Relaxed crystal structures

Ag6CuMn5F36 (P-1), relaxed in r2SCAN+U:
{"group": "P-1", "cell": {"a": 8.982, "b": 10.025, "c": 7.43, "alpha": 89.78, "beta": 72.22, "gamma": 106.7}, "sites": [["Cu", "1a", 0, 0, 0], ["Mn", "1c", 0, 0.5, 0], ["Mn", "2i", 0.33, 0.8278, 0.3391], ["Mn", "2i", 0.3456, 0.3352, 0.3309], ["Ag", "1b", 0, 0, 0.5], ["Ag", "1g", 0, 0.5, 0.5], ["Ag", "2i", 0.334, 0.8347, 0.8349], ["Ag", "2i", 0.3329, 0.3359, 0.8333], ["F", "2i", 0.119, 0.8792, 0.8815], ["F", "2i", 0.2012, 0.1407, 0.9642], ["F", "2i", 1.0005, 0.9376, 0.2392], ["F", "2i", 0.0939, 0.376, 0.8733], ["F", "2i", 0.2009, 0.6187, 0.9749], ["F", "2i", 0.9964, 0.4226, 0.2242], ["F", "2i", 0.4265, 0.7059, 0.2113], ["F", "2i", 0.2321, 0.9494, 0.4673], ["F", "2i", 0.5283, 0.9494, 0.3125], ["F", "2i", 0.1252, 0.7037, 0.3663], ["F", "2i", 0.3241, 0.7492, 0.5615], ["F", "2i", 0.3324, 0.9063, 0.1181], ["F", "2i", 0.446, 0.2106, 0.1982], ["F", "2i", 0.2496, 0.4531, 0.459], ["F", "2i", 0.5491, 0.4601, 0.3016], ["F", "2i", 0.1485, 0.2132, 0.3545], ["F", "2i", 0.346, 0.2561, 0.5492], ["F", "2i", 0.3482, 0.4134, 0.1101]]}

Ag6Mn5AuF36 (P-1), relaxed in r2SCAN+U:
{"group": "P-1", "cell": {"a": 8.834, "b": 9.928, "c": 7.915, "alpha": 91.63, "beta": 71.54, "gamma": 107.75}, "sites": [["Au", "1a", 0, 0, 0], ["Mn", "1c", 0, 0.5, 0], ["Mn", "2i", 0.3306, 0.8308, 0.3289], ["Mn", "2i", 0.3253, 0.331, 0.3385], ["Ag", "1b", 0, 0, 0.5], ["Ag", "1g", 0, 0.5, 0.5], ["Ag", "2i", 0.3453, 0.8247, 0.8217], ["Ag", "2i", 0.3442, 0.3464, 0.831], ["F", "2i", 0.1255, 0.8729, 0.8609], ["F", "2i", 0.2177, 0.1449, 0.9751], ["F", "2i", 0.9958, 0.9194, 0.2191], ["F", "2i", 0.1034, 0.3738, 0.8817], ["F", "2i", 0.2067, 0.6241, 0.9793], ["F", "2i", 0.9876, 0.4261, 0.2092], ["F", "2i", 0.4313, 0.7051, 0.2071], ["F", "2i", 0.2285, 0.9564, 0.4532], ["F", "2i", 0.5334, 0.9598, 0.3058], ["F", "2i", 0.1238, 0.702, 0.3552], ["F", "2i", 0.3269, 0.7578, 0.5349], ["F", "2i", 0.3336, 0.9021, 0.1228], ["F", "2i", 0.4218, 0.2061, 0.2104], ["F", "2i", 0.229, 0.4571, 0.4648], ["F", "2i", 0.5341, 0.4526, 0.3172], ["F", "2i", 0.1186, 0.2059, 0.3587], ["F", "2i", 0.3187, 0.2535, 0.5427], ["F", "2i", 0.3357, 0.411, 0.1339]]}

Ag6Mn5AuF36 (P-1), relaxed in r2SCANh:
{"group": "P-1", "cell": {"a": 8.807, "b": 9.92, "c": 7.917, "alpha": 91.27, "beta": 71.51, "gamma": 107.64}, "sites": [["Au", "1a", 0, 0, 0], ["Mn", "1c", 0, 0.5, 0], ["Mn", "2i", 0.3312, 0.8298, 0.328], ["Mn", "2i", 0.3271, 0.3322, 0.3377], ["Ag", "1b", 0, 0, 0.5], ["Ag", "1g", 0, 0.5, 0.5], ["Ag", "2i", 0.3448, 0.8242, 0.8199], ["Ag", "2i", 0.3408, 0.3431, 0.8325], ["F", "2i", 0.1284, 0.8702, 0.8555], ["F", "2i", 0.217, 0.1414, 0.9796], ["F", "2i", 0.9921, 0.9156, 0.2174], ["F", "2i", 0.1035, 0.3738, 0.8848], ["F", "2i", 0.2052, 0.6233, 0.9794], ["F", "2i", 0.9863, 0.4275, 0.2094], ["F", "2i", 0.4336, 0.705, 0.2088], ["F", "2i", 0.2278, 0.954, 0.4487], ["F", "2i", 0.5322, 0.9583, 0.3053], ["F", "2i", 0.1256, 0.7004, 0.3545], ["F", "2i", 0.3266, 0.7572, 0.5336], ["F", "2i", 0.3348, 0.8997, 0.122], ["F", "2i", 0.4254, 0.2089, 0.2105], ["F", "2i", 0.2289, 0.4555, 0.4633], ["F", "2i", 0.5348, 0.4559, 0.3136], ["F", "2i", 0.1217, 0.2056, 0.361], ["F", "2i", 0.3238, 0.256, 0.5401], ["F", "2i", 0.3341, 0.4101, 0.1345]]}

Ag8Mn7TeF48 (P1), relaxed in r2SCAN+U:
{"group": "P1", "cell": {"a": 10.233, "b": 10.236, "c": 10.994, "alpha": 62.48, "beta": 89.58, "gamma": 59.73}, "sites": [["Te", "1a", 0.2509, 1.001, 0.249], ["Mn", "1a", 0.7384, 0.0157, 0.2446], ["Mn", "1a", 0.2468, 0.5015, 0.2487], ["Mn", "1a", 0.7532, 0.5045, 0.2545], ["Mn", "1a", 0.2587, -0.0152, 0.7555], ["Mn", "1a", 0.7512, -0.0025, 0.7493], ["Mn", "1a", 0.2467, 0.4962, 0.7415], ["Mn", "1a", 0.7511, 0.4964, 0.75], ["Ag", "1a", 0.9808, -0.0089, 0.9813], ["Ag", "1a", 0.5261, -0.0002, 0.9794], ["Ag", "1a", -0.0263, 0.5441, -0.021], ["Ag", "1a", 0.4973, 0.5009, -0.0029], ["Ag", "1a", 0.9744, 0, 0.5173], ["Ag", "1a", 0.5182, 0.0062, 0.5195], ["Ag", "1a", -0.001, 0.4985, 0.5011], ["Ag", "1a", 0.5271, 0.453, 0.5181], ["F", "1a", 0.4443, 0.9046, 0.3622], ["F", "1a", 0.0571, 0.0979, 0.1357], ["F", "1a", 0.1536, 0.0829, 0.363], ["F", "1a", 0.3488, 0.9184, 0.1356], ["F", "1a", 0.2667, 0.7913, 0.3637], ["F", "1a", 0.2346, 0.2108, 0.1337], ["F", "1a", 0.9153, 0.9521, 0.3583], ["F", "1a", 0.5651, 0.0822, 0.1266], ["F", "1a", 0.6206, 0.0943, 0.3498], ["F", "1a", 0.8597, 0.9366, 0.1404], ["F", "1a", 0.7781, 0.8006, 0.3597], ["F", "1a", 0.6997, 0.2398, 0.1272], ["F", "1a", 0.4267, 0.4414, 0.3529], ["F", "1a", 0.0674, 0.564, 0.1421], ["F", "1a", 0.1368, 0.5684, 0.3629], ["F", "1a", 0.353, 0.439, 0.131], ["F", "1a", 0.2985, 0.2759, 0.3645], ["F", "1a", 0.1955, 0.7285, 0.1334], ["F", "1a", 0.9382, 0.4261, 0.3718], ["F", "1a", 0.5774, 0.5761, 0.1432], ["F", "1a", 0.6457, 0.5605, 0.3742], ["F", "1a", 0.865, 0.4433, 0.1383], ["F", "1a", 0.7977, 0.2798, 0.3598], ["F", "1a", 0.7114, 0.7274, 0.1506], ["F", "1a", 0.4286, 0.9085, 0.8829], ["F", "1a", 0.0855, 0.0586, 0.6312], ["F", "1a", 0.1347, 0.0491, 0.8647], ["F", "1a", 0.381, 0.9203, 0.6462], ["F", "1a", 0.2957, 0.7602, 0.861], ["F", "1a", 0.2205, 0.2007, 0.6526], ["F", "1a", 0.9535, 0.8568, 0.8611], ["F", "1a", 0.5488, 0.1385, 0.6372], ["F", "1a", 0.6882, 0.0889, 0.8617], ["F", "1a", 0.8134, 0.9063, 0.6366], ["F", "1a", 0.7216, 0.8244, 0.862], ["F", "1a", 0.78, 0.1712, 0.6371], ["F", "1a", 0.4251, 0.4345, 0.8403], ["F", "1a", 0.0595, 0.5637, 0.6368], ["F", "1a", 0.149, 0.5439, 0.868], ["F", "1a", 0.3399, 0.4529, 0.6121], ["F", "1a", 0.306, 0.2657, 0.8503], ["F", "1a", 0.1849, 0.7286, 0.6316], ["F", "1a", 0.9219, 0.4461, 0.8602], ["F", "1a", 0.5803, 0.546, 0.6408], ["F", "1a", 0.6338, 0.5709, 0.8573], ["F", "1a", 0.8712, 0.4177, 0.6456], ["F", "1a", 0.8019, 0.2729, 0.8741], ["F", "1a", 0.6997, 0.7189, 0.6259]]}

Ag8Mn7PoF48 (P1), relaxed in r2SCAN+U:
{"group": "P1", "cell": {"a": 10.095, "b": 10.237, "c": 11.184, "alpha": 62.91, "beta": 88.38, "gamma": 58.28}, "sites": [["Po", "1a", 0.2232, 1.0124, 0.2455], ["Mn", "1a", 0.7563, -0.0246, 0.2503], ["Mn", "1a", 0.2495, 0.4834, 0.2466], ["Mn", "1a", 0.7552, 0.4625, 0.2586], ["Mn", "1a", 0.2474, 0.0238, 0.7541], ["Mn", "1a", 0.7426, 0.0109, 0.7517], ["Mn", "1a", 0.2544, 0.517, 0.7514], ["Mn", "1a", 0.7409, 0.5263, 0.7488], ["Ag", "1a", 0.9831, -0.0025, 0.9791], ["Ag", "1a", 0.5127, -0.0072, 1.0006], ["Ag", "1a", -0.0205, 0.5277, -0.0088], ["Ag", "1a", 0.4988, 0.4974, 0], ["Ag", "1a", 0.9918, -0.0087, 0.5248], ["Ag", "1a", 0.4985, 0.0081, 0.5023], ["Ag", "1a", 0.0027, 0.4989, 0.5014], ["Ag", "1a", 0.5094, 0.4846, 0.5047], ["F", "1a", 0.4393, 0.9179, 0.3571], ["F", "1a", 0.0293, 0.0676, 0.105], ["F", "1a", 0.1383, 0.0521, 0.4144], ["F", "1a", 0.3642, 0.9234, 0.1241], ["F", "1a", 0.2948, 0.7443, 0.3705], ["F", "1a", 0.1922, 0.2613, 0.1075], ["F", "1a", 0.9333, 0.9069, 0.3565], ["F", "1a", 0.5663, 0.0495, 0.1417], ["F", "1a", 0.6386, 0.0505, 0.3625], ["F", "1a", 0.8627, 0.9001, 0.1384], ["F", "1a", 0.7917, 0.7541, 0.3627], ["F", "1a", 0.711, 0.1927, 0.1394], ["F", "1a", 0.4298, 0.4002, 0.3586], ["F", "1a", 0.0551, 0.5692, 0.1372], ["F", "1a", 0.1375, 0.5546, 0.3618], ["F", "1a", 0.3585, 0.413, 0.1332], ["F", "1a", 0.2833, 0.2614, 0.3549], ["F", "1a", 0.2108, 0.6993, 0.1404], ["F", "1a", 0.9247, 0.3993, 0.3699], ["F", "1a", 0.5674, 0.5381, 0.1462], ["F", "1a", 0.6266, 0.5601, 0.3567], ["F", "1a", 0.8792, 0.3648, 0.1653], ["F", "1a", 0.7795, 0.25, 0.3807], ["F", "1a", 0.7206, 0.6736, 0.1377], ["F", "1a", 0.4398, 0.9438, 0.8629], ["F", "1a", 0.0679, 0.0995, 0.6468], ["F", "1a", 0.1348, 0.0943, 0.8647], ["F", "1a", 0.365, 0.9488, 0.6424], ["F", "1a", 0.2876, 0.8074, 0.8622], ["F", "1a", 0.2136, 0.2443, 0.6429], ["F", "1a", 0.9434, 0.9137, 0.855], ["F", "1a", 0.5544, 0.1031, 0.6476], ["F", "1a", 0.6504, 0.0834, 0.8698], ["F", "1a", 0.8434, 0.9286, 0.6389], ["F", "1a", 0.7682, 0.7991, 0.8654], ["F", "1a", 0.7252, 0.2195, 0.6439], ["F", "1a", 0.4454, 0.4396, 0.8602], ["F", "1a", 0.0767, 0.5929, 0.6407], ["F", "1a", 0.1457, 0.5964, 0.8574], ["F", "1a", 0.3754, 0.4353, 0.6415], ["F", "1a", 0.2953, 0.301, 0.8598], ["F", "1a", 0.2189, 0.7374, 0.6397], ["F", "1a", 0.9268, 0.452, 0.8618], ["F", "1a", 0.5655, 0.6026, 0.6351], ["F", "1a", 0.6297, 0.5935, 0.8632], ["F", "1a", 0.8613, 0.4547, 0.6373], ["F", "1a", 0.7821, 0.3089, 0.8508], ["F", "1a", 0.7066, 0.7482, 0.643]]}

Ag6Mn5PoF36 (P1), relaxed in r2SCAN+U:
{"group": "P1", "cell": {"a": 8.792, "b": 10.099, "c": 7.729, "alpha": 89.55, "beta": 74.26, "gamma": 106.36}, "sites": [["Po", "1a", 0.0364, -0.0188, 0.029], ["Mn", "1a", 0.0009, 0.5011, 0.0031], ["Mn", "1a", 0.3306, 0.8454, 0.3078], ["Mn", "1a", 0.6706, 0.1608, 0.6711], ["Mn", "1a", 0.3244, 0.3452, 0.3358], ["Mn", "1a", 0.6724, 0.6535, 0.6681], ["Ag", "1a", 0.0052, 0.0019, 0.541], ["Ag", "1a", -0.0042, 0.4988, 0.5036], ["Ag", "1a", 0.3572, 0.8151, 0.8004], ["Ag", "1a", 0.6684, 0.1771, 0.1615], ["Ag", "1a", 0.3505, 0.3523, 0.8326], ["Ag", "1a", 0.6485, 0.6598, 0.1698], ["F", "1a", 0.14, 0.8573, 0.8138], ["F", "1a", 0.9079, 0.1161, 0.1316], ["F", "1a", 0.2463, 0.1588, 0.9722], ["F", "1a", 0.7942, 0.8526, 0.0349], ["F", "1a", 0.9701, 0.9149, 0.311], ["F", "1a", 0.0168, 0.0724, 0.7914], ["F", "1a", 0.0964, 0.3738, 0.8986], ["F", "1a", 0.9037, 0.6298, 0.1076], ["F", "1a", 0.2043, 0.6224, 0.9717], ["F", "1a", 0.7929, 0.3771, 0.0362], ["F", "1a", 0.9962, 0.4367, 0.2232], ["F", "1a", 0.0001, 0.5624, 0.7838], ["F", "1a", 0.4305, 0.7333, 0.1674], ["F", "1a", 0.5758, 0.2877, 0.7794], ["F", "1a", 0.2436, 0.9666, 0.4468], ["F", "1a", 0.7696, 0.0327, 0.568], ["F", "1a", 0.5391, 0.9741, 0.2649], ["F", "1a", 0.4697, 0.0345, 0.693], ["F", "1a", 0.1334, 0.7182, 0.3541], ["F", "1a", 0.8716, 0.2805, 0.6492], ["F", "1a", 0.3657, 0.7729, 0.499], ["F", "1a", 0.675, 0.2271, 0.4514], ["F", "1a", 0.2923, 0.9165, 0.1082], ["F", "1a", 0.6656, 0.092, 0.891], ["F", "1a", 0.4296, 0.2311, 0.2146], ["F", "1a", 0.5819, 0.7814, 0.7894], ["F", "1a", 0.226, 0.4703, 0.4623], ["F", "1a", 0.7614, 0.5253, 0.5463], ["F", "1a", 0.5305, 0.4716, 0.3204], ["F", "1a", 0.4582, 0.5443, 0.6859], ["F", "1a", 0.1296, 0.2246, 0.3519], ["F", "1a", 0.8715, 0.7616, 0.6572], ["F", "1a", 0.3246, 0.2708, 0.5481], ["F", "1a", 0.6754, 0.7299, 0.457], ["F", "1a", 0.3325, 0.4293, 0.1268], ["F", "1a", 0.6524, 0.5696, 0.8826]]}

Ag7Mn6PoF42 (P-1), relaxed in r2SCAN+U:
{"group": "P-1", "cell": {"a": 9.076, "b": 9.137, "c": 9.184, "alpha": 95.72, "beta": 96.15, "gamma": 96.74}, "sites": [["Ag", "1a", 0, 0, 0], ["Ag", "2i", 0.1175, 0.5783, 0.2752], ["Ag", "2i", 0.2759, 0.1182, 0.5842], ["Ag", "2i", 0.4146, 0.7229, 0.8783], ["Mn", "2i", 0.0549, 0.7847, 0.6279], ["Mn", "2i", 0.2144, 0.356, 0.9469], ["Mn", "2i", 0.3596, 0.9441, 0.2129], ["Po", "1h", 0.5, 0.5, 0.5], ["F", "2i", 0.0187, 0.9421, 0.7426], ["F", "2i", 0.0469, 0.1525, 0.5339], ["F", "2i", 0.0514, 0.2316, 0.9858], ["F", "2i", 0.1028, 0.6278, 0.5057], ["F", "2i", 0.1059, 0.3972, 0.7772], ["F", "2i", 0.1094, 0.3241, 0.3372], ["F", "2i", 0.1468, 0.5129, 0.0518], ["F", "2i", 0.1588, 0.7218, 0.7805], ["F", "2i", 0.2058, 0.8362, 0.2704], ["F", "2i", 0.2302, 0.8916, 0.5875], ["F", "2i", 0.2378, 0.9869, 0.055], ["F", "2i", 0.2771, 0.2068, 0.8424], ["F", "2i", 0.3245, 0.321, 0.107], ["F", "2i", 0.3264, 0.1023, 0.3251], ["F", "2i", 0.3391, 0.3444, 0.5723], ["F", "2i", 0.3449, 0.5641, 0.3368], ["F", "2i", 0.3664, 0.4873, 0.9025], ["F", "2i", 0.3975, 0.7745, 0.1006], ["F", "2i", 0.4346, 0.6606, 0.6554], ["F", "2i", 0.4775, 0.9512, 0.8504], ["F", "2i", 0.4856, 0.8942, 0.3641]]}

Ag6Mn5FeF36 (P-1), relaxed in r2SCAN+U:
{"group": "P-1", "cell": {"a": 8.976, "b": 10.052, "c": 7.503, "alpha": 89.99, "beta": 72.05, "gamma": 106.94}, "sites": [["Fe", "1a", 0, 0, 0], ["Mn", "1c", 0, 0.5, 0], ["Mn", "2i", 0.3311, 0.8272, 0.3383], ["Mn", "2i", 0.3415, 0.3342, 0.3334], ["Ag", "1b", 0, 0, 0.5], ["Ag", "1g", 0, 0.5, 0.5], ["Ag", "2i", 0.3384, 0.8327, 0.833], ["Ag", "2i", 0.336, 0.3407, 0.8323], ["F", "2i", 0.1231, 0.8793, 0.8798], ["F", "2i", 0.2034, 0.1449, 0.9644], ["F", "2i", 1.001, 0.9373, 0.2397], ["F", "2i", 0.095, 0.3758, 0.8757], ["F", "2i", 0.2018, 0.6189, 0.9755], ["F", "2i", 0.9942, 0.4236, 0.2226], ["F", "2i", 0.4282, 0.7053, 0.2115], ["F", "2i", 0.2321, 0.948, 0.4655], ["F", "2i", 0.5296, 0.9506, 0.3102], ["F", "2i", 0.1258, 0.7019, 0.3665], ["F", "2i", 0.327, 0.7504, 0.5578], ["F", "2i", 0.3322, 0.9031, 0.1191], ["F", "2i", 0.4403, 0.2097, 0.2007], ["F", "2i", 0.2464, 0.4527, 0.4613], ["F", "2i", 0.5463, 0.457, 0.3056], ["F", "2i", 0.1428, 0.2127, 0.3558], ["F", "2i", 0.3402, 0.255, 0.5495], ["F", "2i", 0.347, 0.4138, 0.1152]]}

Ag8Mn7PoF48 (P1), relaxed in r2SCAN:
{"group": "P1", "cell": {"a": 10.134, "b": 10.228, "c": 9.918, "alpha": 90.6, "beta": 103.84, "gamma": 57.96}, "sites": [["Po", "1a", 0.2251, 0.1372, 0.2451], ["Mn", "1a", 0.7542, 0.0998, 0.2515], ["Mn", "1a", 0.2482, 0.6051, 0.2448], ["Mn", "1a", 0.7559, 0.5912, 0.2576], ["Mn", "1a", 0.2552, 0.401, 0.7487], ["Mn", "1a", 0.7409, 0.3969, 0.7574], ["Mn", "1a", 0.248, 0.8918, 0.7541], ["Mn", "1a", 0.7438, 0.8869, 0.7428], ["Ag", "1a", 0.9823, 0.9856, 0.9827], ["Ag", "1a", 0.5107, 0.9926, -0.0036], ["Ag", "1a", 0.9819, 0.5214, 0.9859], ["Ag", "1a", 0.5025, 0.4959, 0.0022], ["Ag", "1a", 0.9898, 0.2577, 0.5267], ["Ag", "1a", 0.504, 0.259, 0.5028], ["Ag", "1a", 0.0019, 0.7469, 0.4993], ["Ag", "1a", 0.5042, 0.7373, 0.5022], ["F", "1a", 0.4409, 0.0968, 0.3604], ["F", "1a", 0.0325, 0.1164, 0.1118], ["F", "1a", 0.1396, 0.2564, 0.4165], ["F", "1a", 0.3674, 0.9851, 0.1221], ["F", "1a", 0.2939, 0.9311, 0.3682], ["F", "1a", 0.1935, 0.3155, 0.103], ["F", "1a", 0.93, 0.0839, 0.3584], ["F", "1a", 0.566, 0.1195, 0.1427], ["F", "1a", 0.6377, 0.2375, 0.363], ["F", "1a", 0.8605, 0.9677, 0.1397], ["F", "1a", 0.7884, 0.9373, 0.3653], ["F", "1a", 0.7104, 0.2602, 0.14], ["F", "1a", 0.427, 0.5776, 0.3589], ["F", "1a", 0.0546, 0.6391, 0.1326], ["F", "1a", 0.1342, 0.738, 0.3581], ["F", "1a", 0.3593, 0.4759, 0.1333], ["F", "1a", 0.2791, 0.4399, 0.351], ["F", "1a", 0.2134, 0.7661, 0.1394], ["F", "1a", 0.9253, 0.5826, 0.3684], ["F", "1a", 0.5676, 0.6116, 0.148], ["F", "1a", 0.6278, 0.7382, 0.3564], ["F", "1a", 0.8798, 0.4455, 0.1636], ["F", "1a", 0.7793, 0.4405, 0.3788], ["F", "1a", 0.7215, 0.74, 0.1359], ["F", "1a", 0.447, 0.3747, 0.8553], ["F", "1a", 0.0753, 0.4233, 0.6443], ["F", "1a", 0.1503, 0.5329, 0.8572], ["F", "1a", 0.3736, 0.263, 0.6373], ["F", "1a", 0.297, 0.2397, 0.8574], ["F", "1a", 0.2206, 0.5619, 0.6314], ["F", "1a", 0.9316, 0.3725, 0.862], ["F", "1a", 0.5602, 0.4258, 0.6457], ["F", "1a", 0.6355, 0.5317, 0.8677], ["F", "1a", 0.8509, 0.2532, 0.6483], ["F", "1a", 0.7729, 0.2416, 0.8674], ["F", "1a", 0.7183, 0.5515, 0.6415], ["F", "1a", 0.4379, 0.8691, 0.8623], ["F", "1a", 0.0719, 0.9114, 0.6426], ["F", "1a", 0.1329, 0.0175, 0.8652], ["F", "1a", 0.3656, 0.7604, 0.6415], ["F", "1a", 0.2896, 0.7291, 0.8615], ["F", "1a", 0.2109, 0.0604, 0.65], ["F", "1a", 0.9397, 0.8459, 0.8525], ["F", "1a", 0.561, 0.9174, 0.6381], ["F", "1a", 0.6457, 0.0126, 0.8653], ["F", "1a", 0.8525, 0.7567, 0.6284], ["F", "1a", 0.7757, 0.7244, 0.8524], ["F", "1a", 0.7171, 0.0502, 0.6435]]}

Ag8Mn7PoF48 (P1), relaxed in r2SCAN:
{"group": "P1", "cell": {"a": 8.631, "b": 10.195, "c": 11.115, "alpha": 63.15, "beta": 103.41, "gamma": 88.17}, "sites": [["Po", "1a", 0.2252, 0.1227, 0.246], ["Mn", "1a", 0.752, 0.8484, 0.2523], ["Mn", "1a", 0.2443, 0.6109, 0.2437], ["Mn", "1a", 0.7545, 0.3433, 0.2593], ["Mn", "1a", 0.255, 0.1488, 0.7527], ["Mn", "1a", 0.7567, 0.3917, 0.7517], ["Mn", "1a", 0.2552, 0.6454, 0.7515], ["Mn", "1a", 0.7374, 0.8819, 0.7498], ["Ag", "1a", 0.9825, 0.9873, 0.9797], ["Ag", "1a", 0.5115, 0.2533, 0.9955], ["Ag", "1a", 0.9825, 0.5173, 0.9901], ["Ag", "1a", 0.5031, 0.7428, 0.0053], ["Ag", "1a", 0.99, 0.988, 0.5241], ["Ag", "1a", 0.5018, 0.2593, 0.5029], ["Ag", "1a", 0.0053, 0.5003, 0.5021], ["Ag", "1a", 0.5086, 0.7362, 0.5052], ["F", "1a", 0.4372, 0.1347, 0.3636], ["F", "1a", 0.0299, 0.0789, 0.1084], ["F", "1a", 0.1348, 0.1224, 0.4133], ["F", "1a", 0.3674, 0.1045, 0.1254], ["F", "1a", 0.2948, 0.8891, 0.3707], ["F", "1a", 0.1942, 0.3581, 0.1094], ["F", "1a", 0.9261, 0.8694, 0.3586], ["F", "1a", 0.5624, 0.8255, 0.1474], ["F", "1a", 0.6332, 0.8701, 0.3626], ["F", "1a", 0.8579, 0.8247, 0.1419], ["F", "1a", 0.7881, 0.6455, 0.3688], ["F", "1a", 0.7077, 0.0431, 0.139], ["F", "1a", 0.4228, 0.6197, 0.354], ["F", "1a", 0.0515, 0.601, 0.1344], ["F", "1a", 0.1328, 0.6296, 0.3582], ["F", "1a", 0.3535, 0.5935, 0.1305], ["F", "1a", 0.2774, 0.4084, 0.3519], ["F", "1a", 0.2055, 0.8089, 0.1348], ["F", "1a", 0.9229, 0.3627, 0.3711], ["F", "1a", 0.5695, 0.3266, 0.1453], ["F", "1a", 0.6267, 0.3798, 0.358], ["F", "1a", 0.8765, 0.3082, 0.1641], ["F", "1a", 0.7785, 0.1433, 0.3793], ["F", "1a", 0.7193, 0.5376, 0.1393], ["F", "1a", 0.4469, 0.1693, 0.8553], ["F", "1a", 0.0774, 0.132, 0.648], ["F", "1a", 0.147, 0.1628, 0.8652], ["F", "1a", 0.3723, 0.1311, 0.6388], ["F", "1a", 0.3, 0.9525, 0.8612], ["F", "1a", 0.2196, 0.3521, 0.6394], ["F", "1a", 0.9405, 0.4058, 0.8653], ["F", "1a", 0.5784, 0.3871, 0.6366], ["F", "1a", 0.6461, 0.4117, 0.8633], ["F", "1a", 0.874, 0.3698, 0.6432], ["F", "1a", 0.7862, 0.1939, 0.8557], ["F", "1a", 0.728, 0.5939, 0.6438], ["F", "1a", 0.4444, 0.661, 0.8624], ["F", "1a", 0.0794, 0.6316, 0.6411], ["F", "1a", 0.1448, 0.6728, 0.8559], ["F", "1a", 0.375, 0.6176, 0.644], ["F", "1a", 0.2935, 0.4494, 0.8624], ["F", "1a", 0.2193, 0.847, 0.6384], ["F", "1a", 0.9368, 0.8883, 0.8517], ["F", "1a", 0.5549, 0.8732, 0.6464], ["F", "1a", 0.6439, 0.9022, 0.8701], ["F", "1a", 0.8417, 0.8527, 0.636], ["F", "1a", 0.7718, 0.6807, 0.863], ["F", "1a", 0.7139, 0.0815, 0.6437]]}

Ag8Mn7PoF48 (P1), relaxed in r2SCAN:
{"group": "P1", "cell": {"a": 8.603, "b": 10.177, "c": 9.926, "alpha": 89.43, "beta": 105.07, "gamma": 91.05}, "sites": [["Po", "1a", 0.2376, 0.2195, 0.2555], ["Mn", "1a", 0.7727, 0.9811, 0.252], ["Mn", "1a", 0.2636, 0.7329, 0.2491], ["Mn", "1a", 0.7611, 0.48, 0.2501], ["Mn", "1a", 0.2399, 0.0144, 0.7485], ["Mn", "1a", 0.7283, 0.2726, 0.7481], ["Mn", "1a", 0.2415, 0.5233, 0.753], ["Mn", "1a", 0.7459, 0.7563, 0.7535], ["Ag", "1a", 0.9802, 0.9862, 0.9758], ["Ag", "1a", 0.5059, 0.251, 0.9954], ["Ag", "1a", 0.9931, 0.5024, 0.9972], ["Ag", "1a", 0.5072, 0.7536, 0.005], ["Ag", "1a", 0.9868, 0.2553, 0.5163], ["Ag", "1a", 0.502, 0.5067, 0.4984], ["Ag", "1a", 0.0053, 0.7454, 0.5033], ["Ag", "1a", 0.5333, 0.9816, 0.5212], ["F", "1a", 0.4457, 0.3048, 0.3659], ["F", "1a", 0.0286, 0.1576, 0.0836], ["F", "1a", 0.1343, 0.3283, 0.3969], ["F", "1a", 0.3793, 0.1539, 0.1263], ["F", "1a", 0.3316, 0.0505, 0.3876], ["F", "1a", 0.2218, 0.3848, 0.1367], ["F", "1a", 0.9571, 0.057, 0.3463], ["F", "1a", 0.5812, 0.9037, 0.1538], ["F", "1a", 0.6715, 0.0493, 0.3745], ["F", "1a", 0.8718, 0.904, 0.133], ["F", "1a", 0.808, 0.8316, 0.3644], ["F", "1a", 0.7243, 0.1194, 0.1422], ["F", "1a", 0.4446, 0.7972, 0.3573], ["F", "1a", 0.0755, 0.6555, 0.1399], ["F", "1a", 0.1496, 0.798, 0.3628], ["F", "1a", 0.3725, 0.6612, 0.1336], ["F", "1a", 0.2952, 0.5811, 0.3577], ["F", "1a", 0.2237, 0.8758, 0.1442], ["F", "1a", 0.9363, 0.5517, 0.3599], ["F", "1a", 0.5747, 0.4042, 0.14], ["F", "1a", 0.6419, 0.5566, 0.3543], ["F", "1a", 0.8774, 0.4037, 0.1425], ["F", "1a", 0.7851, 0.3337, 0.3636], ["F", "1a", 0.7306, 0.6173, 0.1358], ["F", "1a", 0.4229, 0.0967, 0.8574], ["F", "1a", 0.065, 0.9392, 0.64], ["F", "1a", 0.1176, 0.0873, 0.8514], ["F", "1a", 0.3665, 0.9434, 0.6491], ["F", "1a", 0.277, 0.8786, 0.8647], ["F", "1a", 0.2027, 0.1609, 0.6341], ["F", "1a", 0.9185, 0.3482, 0.8521], ["F", "1a", 0.5511, 0.202, 0.6413], ["F", "1a", 0.6204, 0.3534, 0.8569], ["F", "1a", 0.8415, 0.1883, 0.6422], ["F", "1a", 0.7566, 0.1356, 0.8616], ["F", "1a", 0.7058, 0.4171, 0.6307], ["F", "1a", 0.4277, 0.5996, 0.8635], ["F", "1a", 0.0622, 0.4572, 0.6435], ["F", "1a", 0.1291, 0.5939, 0.8657], ["F", "1a", 0.3597, 0.4589, 0.6409], ["F", "1a", 0.2766, 0.3801, 0.8571], ["F", "1a", 0.211, 0.6746, 0.6446], ["F", "1a", 0.9411, 0.8096, 0.8677], ["F", "1a", 0.5595, 0.7109, 0.6383], ["F", "1a", 0.6459, 0.8364, 0.8718], ["F", "1a", 0.8498, 0.6842, 0.6359], ["F", "1a", 0.7586, 0.6092, 0.8502], ["F", "1a", 0.7416, 0.9147, 0.6605]]}
